Relaxed structures from a DFT study of Nb(CH3O)2 adsorbed on Si-terminated NbSi2(10-12)

They can include metastable forms and reference structures, such as a clean host or a free molecule. Learned potentials proposed many of the starting structures, and made any amorphous part.

A slab (C2H6Nb28O2Si60), relaxed in rev-vdW-DF2 with the first 45 atoms held:
98
Lattice="14.3393 0 0 -4.658 10.7008 0 0 0 25" pbc="T T F"
Si 10.837 1.617 6
Si 6.56 2.243 6.037
Si -0.275 5.184 6
Si 9.787 5.81 6.037
Si 2.952 8.751 6
Si -1.325 9.377 6.037
Si 13.782 0.504 6.487
Si 2.67 4.071 6.487
Si 5.897 7.638 6.487
Nb 8.364 0.541 6.881
Si 4.105 1.081 6.863
Nb 11.592 4.108 6.881
Si 7.332 4.648 6.863
Nb 0.479 7.674 6.881
Si 10.559 8.215 6.863
Nb 0.284 2.986 7.313
Nb 3.511 6.553 7.313
Nb 6.738 10.12 7.313
Nb 1.702 0.082 7.744
Nb 4.929 3.648 7.744
Nb 8.156 7.215 7.744
Si 9.119 3.031 7.763
Si -1.993 6.598 7.763
Si 1.234 10.165 7.763
Si 12.238 1.901 8.138
Si 1.126 5.468 8.138
Si 4.353 9.035 8.138
Si 6.803 2.023 8.588
Si 2.526 2.649 8.626
Si 10.03 5.59 8.588
Si 5.753 6.216 8.626
Si -1.082 9.157 8.588
Si 8.981 9.783 8.626
Si 9.748 0.911 9.076
Si -1.364 4.478 9.076
Si 1.863 8.045 9.076
Nb 4.331 0.947 9.47
Si 0.071 1.487 9.451
Nb 7.558 4.514 9.47
Si 3.298 5.054 9.451
Nb 10.785 8.081 9.47
Si 6.525 8.621 9.451
Nb 10.589 3.393 9.901
Nb -0.523 6.96 9.901
Nb 2.704 10.526 9.901
Nb 12.017 0.484 10.342
Si 5.086 3.426 10.318
Nb 0.892 4.056 10.295
Si 8.301 6.988 10.302
Nb 4.106 7.626 10.297
Si -2.792 10.578 10.338
Si 8.22 2.297 10.704
Si 11.466 5.84 10.695
Si 0.345 9.421 10.713
Si 2.749 2.48 11.219
Si 12.86 3.017 11.172
Si 1.713 6.633 11.172
Si 9.275 9.584 11.175
Si 4.953 10.16 11.153
Si 5.941 6.007 11.261
Si -2.159 8.484 11.598
Si 5.722 1.311 11.679
Si 8.934 4.867 11.701
Nb 3.528 4.976 12.049
Nb 0.36 1.352 12.095
Nb 6.826 8.506 12.075
Si 10.389 1.913 12.166
Si -0.658 5.494 12.196
Si 2.55 9.024 12.219
Nb 3.364 0.26 12.427
Nb 6.591 3.765 12.389
Nb 9.802 7.28 12.377
Nb 11.196 4.41 12.831
Nb 7.957 0.875 12.856
Si 1.105 3.898 12.908
Si 4.427 7.443 12.931
Nb 0.035 8.05 12.889
Si 12.186 0.365 13.021
Si 4.279 2.69 13.163
Si 7.423 6.144 13.217
Si 12.939 2.721 13.604
Si 8.925 3.285 13.624
Si 1.766 6.295 13.584
Si 9.064 9.373 13.632
Si 5.106 9.925 13.58
Si 1.034 10.471 13.622
Si -2.26 6.68 13.666
O 1.699 0.629 13.845
Nb -2.744 9.162 14.116
H 1.895 2.402 14.925
C 1.733 1.329 15.115
H 0.764 1.181 15.619
H 2.552 0.93 15.73
O -2.129 9.087 15.893
H -1.072 7.489 16.655
C -1.366 8.516 16.932
H -0.458 9.117 17.1
H -1.965 8.491 17.856

A slab (C2H6Nb28O2Si60), relaxed in rev-vdW-DF2 with the first 45 atoms held:
98
Lattice="14.3393 0 0 -4.658 10.7008 0 0 0 25" pbc="T T F"
Si 10.837 1.617 6
Si 6.56 2.243 6.037
Si -0.275 5.184 6
Si 9.787 5.81 6.037
Si 2.952 8.751 6
Si -1.325 9.377 6.037
Si 13.782 0.504 6.487
Si 2.67 4.071 6.487
Si 5.897 7.638 6.487
Nb 8.364 0.541 6.881
Si 4.105 1.081 6.863
Nb 11.592 4.108 6.881
Si 7.332 4.648 6.863
Nb 0.479 7.674 6.881
Si 10.559 8.215 6.863
Nb 0.284 2.986 7.313
Nb 3.511 6.553 7.313
Nb 6.738 10.12 7.313
Nb 1.702 0.082 7.744
Nb 4.929 3.648 7.744
Nb 8.156 7.215 7.744
Si 9.119 3.031 7.763
Si -1.993 6.598 7.763
Si 1.234 10.165 7.763
Si 12.238 1.901 8.138
Si 1.126 5.468 8.138
Si 4.353 9.035 8.138
Si 6.803 2.023 8.588
Si 2.526 2.649 8.626
Si 10.03 5.59 8.588
Si 5.753 6.216 8.626
Si -1.082 9.157 8.588
Si 8.981 9.783 8.626
Si 9.748 0.911 9.076
Si -1.364 4.478 9.076
Si 1.863 8.045 9.076
Nb 4.331 0.947 9.47
Si 0.071 1.487 9.451
Nb 7.558 4.514 9.47
Si 3.298 5.054 9.451
Nb 10.785 8.081 9.47
Si 6.525 8.621 9.451
Nb 10.589 3.393 9.901
Nb -0.523 6.96 9.901
Nb 2.704 10.526 9.901
Nb 12.012 0.471 10.293
Si 5.081 3.421 10.326
Nb 0.887 4.06 10.318
Si 8.318 6.99 10.318
Nb 4.121 7.645 10.336
Si -2.798 10.556 10.322
Si 8.199 2.298 10.713
Si 11.452 5.868 10.72
Si 0.338 9.436 10.716
Si 12.837 3.066 11.175
Si 1.721 6.636 11.177
Si 9.188 9.552 11.23
Si 4.956 10.187 11.157
Si 2.721 2.431 11.266
Si 5.939 5.998 11.263
Si 5.714 1.32 11.71
Si 8.945 4.888 11.705
Si -2.185 8.46 11.72
Nb 0.298 1.378 12.041
Si 10.407 1.856 11.996
Nb 6.77 8.524 12.036
Nb 3.534 4.953 12.052
Si -0.674 5.481 12.215
Si 2.563 9.03 12.229
Nb 3.367 0.202 12.408
Nb 6.59 3.772 12.425
Nb 9.809 7.335 12.403
Si 12.245 0.302 12.94
Nb 8.017 0.9 12.874
Si 1.128 3.849 12.942
Nb 11.179 4.436 12.869
Nb 0.073 8.026 12.871
Si 4.371 7.419 12.978
Si 4.214 2.645 13.207
Si 7.425 6.215 13.201
Si -3.724 9.786 13.2
Si 12.904 2.666 13.598
Si 1.759 6.246 13.586
Si -2.21 6.858 13.616
Si 1.047 10.435 13.617
Si 8.831 3.277 13.697
Si 5.007 9.773 13.671
Nb 10.592 1.66 14.623
O 5.575 10.186 15.289
H 7.497 9.345 15.42
C 6.59 9.476 16.036
H 6.196 8.49 16.322
O 10.907 2.168 16.422
H 6.82 10.068 16.931
H 12.31 3.496 17.151
C 11.362 3.016 17.447
H 10.611 3.798 17.646
H 11.523 2.433 18.368

A slab (C2H6Nb28O2Si60), relaxed in rev-vdW-DF2 with the first 45 atoms held:
98
Lattice="14.3393 0 0 -4.658 10.7008 0 0 0 25" pbc="T T F"
Si 10.837 1.617 6
Si 6.56 2.243 6.037
Si -0.275 5.184 6
Si 9.787 5.81 6.037
Si 2.952 8.751 6
Si -1.325 9.377 6.037
Si 13.782 0.504 6.487
Si 2.67 4.071 6.487
Si 5.897 7.638 6.487
Nb 8.364 0.541 6.881
Si 4.105 1.081 6.863
Nb 11.592 4.108 6.881
Si 7.332 4.648 6.863
Nb 0.479 7.674 6.881
Si 10.559 8.215 6.863
Nb 0.284 2.986 7.313
Nb 3.511 6.553 7.313
Nb 6.738 10.12 7.313
Nb 1.702 0.082 7.744
Nb 4.929 3.648 7.744
Nb 8.156 7.215 7.744
Si 9.119 3.031 7.763
Si -1.993 6.598 7.763
Si 1.234 10.165 7.763
Si 12.238 1.901 8.138
Si 1.126 5.468 8.138
Si 4.353 9.035 8.138
Si 6.803 2.023 8.588
Si 2.526 2.649 8.626
Si 10.03 5.59 8.588
Si 5.753 6.216 8.626
Si -1.082 9.157 8.588
Si 8.981 9.783 8.626
Si 9.748 0.911 9.076
Si -1.364 4.478 9.076
Si 1.863 8.045 9.076
Nb 4.331 0.947 9.47
Si 0.071 1.487 9.451
Nb 7.558 4.514 9.47
Si 3.298 5.054 9.451
Nb 10.785 8.081 9.47
Si 6.525 8.621 9.451
Nb 10.589 3.393 9.901
Nb -0.523 6.96 9.901
Nb 2.704 10.526 9.901
Nb 12.006 0.511 10.336
Si 5.087 3.423 10.322
Nb 0.9 4.038 10.293
Si 8.308 6.988 10.326
Nb 4.114 7.627 10.318
Si -2.794 10.557 10.318
Si 8.223 2.302 10.716
Si 11.426 5.865 10.713
Si 0.339 9.435 10.72
Si 2.734 2.418 11.23
Si 12.841 3.053 11.157
Si 1.725 6.633 11.175
Si 4.948 10.203 11.177
Si 5.948 5.998 11.266
Si 9.166 9.565 11.263
Si 5.7 1.326 11.719
Si 8.941 4.887 11.71
Si -2.167 8.455 11.705
Nb 0.316 1.391 12.037
Nb 3.525 4.944 12.041
Si -0.705 5.423 11.996
Nb 6.761 8.52 12.052
Si 10.448 1.896 12.23
Si 2.553 9.048 12.215
Nb 3.355 0.201 12.403
Nb 6.595 3.769 12.408
Nb 9.817 7.339 12.425
Nb 7.958 0.892 12.871
Si 1.132 3.869 12.94
Nb 11.245 4.467 12.874
Si 4.354 7.416 12.942
Nb 0.067 8.003 12.868
Si 12.256 0.285 12.978
Si 4.162 2.652 13.199
Si 7.441 6.212 13.207
Si -3.687 9.782 13.201
Si 8.932 3.301 13.617
Si 1.792 6.233 13.598
Si 4.988 9.814 13.586
Si 1.017 10.425 13.616
Si 12.894 2.639 13.672
Si -2.281 6.844 13.697
Nb -0.52 5.228 14.623
O -0.877 3.053 15.29
H 1.047 2.22 15.419
C 0.139 2.345 16.036
H -0.25 1.357 16.319
O -0.203 5.734 16.422
H 0.367 2.935 16.932
H 1.24 7.008 17.172
C 0.259 6.583 17.444
H -0.458 7.406 17.598
H 0.358 6.014 18.382

A slab (C2H6Nb28O2Si60), relaxed in rev-vdW-DF2 with the first 45 atoms held:
98
Lattice="14.3393 0 0 -4.658 10.7008 0 0 0 25" pbc="T T F"
Si 10.837 1.617 6
Si 6.56 2.243 6.037
Si -0.275 5.184 6
Si 9.787 5.81 6.037
Si 2.952 8.751 6
Si -1.325 9.377 6.037
Si 13.782 0.504 6.487
Si 2.67 4.071 6.487
Si 5.897 7.638 6.487
Nb 8.364 0.541 6.881
Si 4.105 1.081 6.863
Nb 11.592 4.108 6.881
Si 7.332 4.648 6.863
Nb 0.479 7.674 6.881
Si 10.559 8.215 6.863
Nb 0.284 2.986 7.313
Nb 3.511 6.553 7.313
Nb 6.738 10.12 7.313
Nb 1.702 0.082 7.744
Nb 4.929 3.648 7.744
Nb 8.156 7.215 7.744
Si 9.119 3.031 7.763
Si -1.993 6.598 7.763
Si 1.234 10.165 7.763
Si 12.238 1.901 8.138
Si 1.126 5.468 8.138
Si 4.353 9.035 8.138
Si 6.803 2.023 8.588
Si 2.526 2.649 8.626
Si 10.03 5.59 8.588
Si 5.753 6.216 8.626
Si -1.082 9.157 8.588
Si 8.981 9.783 8.626
Si 9.748 0.911 9.076
Si -1.364 4.478 9.076
Si 1.863 8.045 9.076
Nb 4.331 0.947 9.47
Si 0.071 1.487 9.451
Nb 7.558 4.514 9.47
Si 3.298 5.054 9.451
Nb 10.785 8.081 9.47
Si 6.525 8.621 9.451
Nb 10.589 3.393 9.901
Nb -0.523 6.96 9.901
Nb 2.704 10.526 9.901
Nb 11.999 0.493 10.318
Si 5.091 3.423 10.318
Nb 0.894 4.078 10.336
Si 8.315 6.989 10.322
Nb 4.127 7.605 10.293
Si -2.804 10.555 10.327
Si 8.225 2.301 10.72
Si 11.45 5.869 10.716
Si 0.314 9.432 10.713
Si 12.833 3.069 11.177
Si 5.961 5.985 11.23
Si 1.729 6.62 11.157
Si 4.952 10.2 11.174
Si 2.712 2.431 11.263
Si 9.175 9.565 11.266
Si 5.718 1.321 11.705
Si 8.927 4.893 11.72
Si -2.171 8.454 11.71
Nb 3.543 4.958 12.037
Nb 6.753 8.511 12.041
Si 2.522 8.99 11.996
Nb 0.307 1.386 12.053
Si 10.438 1.914 12.215
Si -0.664 5.463 12.229
Nb 3.363 0.205 12.426
Nb 6.582 3.768 12.403
Nb 9.822 7.336 12.408
Si 12.239 0.283 12.942
Nb 7.952 0.869 12.868
Nb 11.185 4.459 12.871
Si 4.36 7.437 12.94
Nb 0.132 8.034 12.874
Si 1.143 3.853 12.978
Si 4.198 2.648 13.201
Si 7.388 6.219 13.199
Si -3.671 9.779 13.207
Si 12.873 2.681 13.586
Si 8.902 3.291 13.616
Si -2.18 6.868 13.617
Si 5.023 9.804 13.597
Si 1.782 6.208 13.672
Si 0.947 10.409 13.698
Nb 2.713 8.795 14.623
O 2.351 6.621 15.29
H 4.273 5.78 15.419
C 3.366 5.909 16.036
H 2.972 4.924 16.32
O 3.053 9.298 16.419
H 3.597 6.5 16.931
H 4.533 10.561 17.115
C 3.565 10.135 17.428
H 7.516 0.256 17.625
H 3.706 9.556 18.354

A slab (C2H6Nb28O2Si60), relaxed in rev-vdW-DF2 with the first 45 atoms held:
98
Lattice="14.3393 0 0 -4.658 10.7008 0 0 0 25" pbc="T T F"
Si 10.837 1.617 6
Si 6.56 2.243 6.037
Si -0.275 5.184 6
Si 9.787 5.81 6.037
Si 2.952 8.751 6
Si -1.325 9.377 6.037
Si 13.782 0.504 6.487
Si 2.67 4.071 6.487
Si 5.897 7.638 6.487
Nb 8.364 0.541 6.881
Si 4.105 1.081 6.863
Nb 11.592 4.108 6.881
Si 7.332 4.648 6.863
Nb 0.479 7.674 6.881
Si 10.559 8.215 6.863
Nb 0.284 2.986 7.313
Nb 3.511 6.553 7.313
Nb 6.738 10.12 7.313
Nb 1.702 0.082 7.744
Nb 4.929 3.648 7.744
Nb 8.156 7.215 7.744
Si 9.119 3.031 7.763
Si -1.993 6.598 7.763
Si 1.234 10.165 7.763
Si 12.238 1.901 8.138
Si 1.126 5.468 8.138
Si 4.353 9.035 8.138
Si 6.803 2.023 8.588
Si 2.526 2.649 8.626
Si 10.03 5.59 8.588
Si 5.753 6.216 8.626
Si -1.082 9.157 8.588
Si 8.981 9.783 8.626
Si 9.748 0.911 9.076
Si -1.364 4.478 9.076
Si 1.863 8.045 9.076
Nb 4.331 0.947 9.47
Si 0.071 1.487 9.451
Nb 7.558 4.514 9.47
Si 3.298 5.054 9.451
Nb 10.785 8.081 9.47
Si 6.525 8.621 9.451
Nb 10.589 3.393 9.901
Nb -0.523 6.96 9.901
Nb 2.704 10.526 9.901
Nb 12.006 0.485 10.325
Si 5.077 3.423 10.314
Nb 0.893 4.069 10.316
Si 8.324 6.996 10.309
Nb 4.123 7.644 10.323
Si -2.802 10.555 10.315
Si 8.205 2.292 10.73
Si 11.462 5.864 10.725
Si 0.339 9.435 10.713
Si 12.833 3.035 11.148
Si 2.721 2.429 11.247
Si 1.732 6.645 11.177
Si 9.196 9.557 11.234
Si 4.939 10.19 11.182
Si 5.949 6.004 11.259
Si 8.967 4.905 11.649
Si 5.731 1.324 11.704
Si -2.182 8.453 11.711
Nb 0.293 1.371 12.046
Si 10.391 1.885 12.031
Nb 6.795 8.521 12.013
Nb 3.53 4.949 12.053
Si -0.646 5.487 12.221
Si 2.59 9.038 12.265
Nb 3.362 0.203 12.393
Nb 6.58 3.784 12.407
Nb 9.814 7.334 12.407
Si 1.179 3.855 12.941
Nb 11.194 4.437 12.886
Nb 0.067 8.027 12.873
Si 12.208 0.388 13.004
Nb 7.988 0.947 13.002
Si 4.389 7.434 12.954
Si 4.202 2.628 13.206
Si 7.463 6.202 13.188
Si -3.689 9.774 13.198
Si -1.228 2.912 13.563
Si 1.751 6.262 13.592
Si -2.206 6.863 13.619
Si 5.29 9.853 13.589
Si 0.99 10.423 13.586
Si 8.812 3.528 13.651
Nb 10.362 1.681 14.637
O 8.403 1.154 15.159
H 3.8 9.889 15.888
C 8.115 0.2 16.18
H 7.024 0.178 16.335
O 11.212 2.047 16.289
H 12.777 3.297 16.763
H 8.621 0.493 17.114
C 12.037 2.644 17.258
H 12.567 1.864 17.828
H 11.429 3.249 17.95
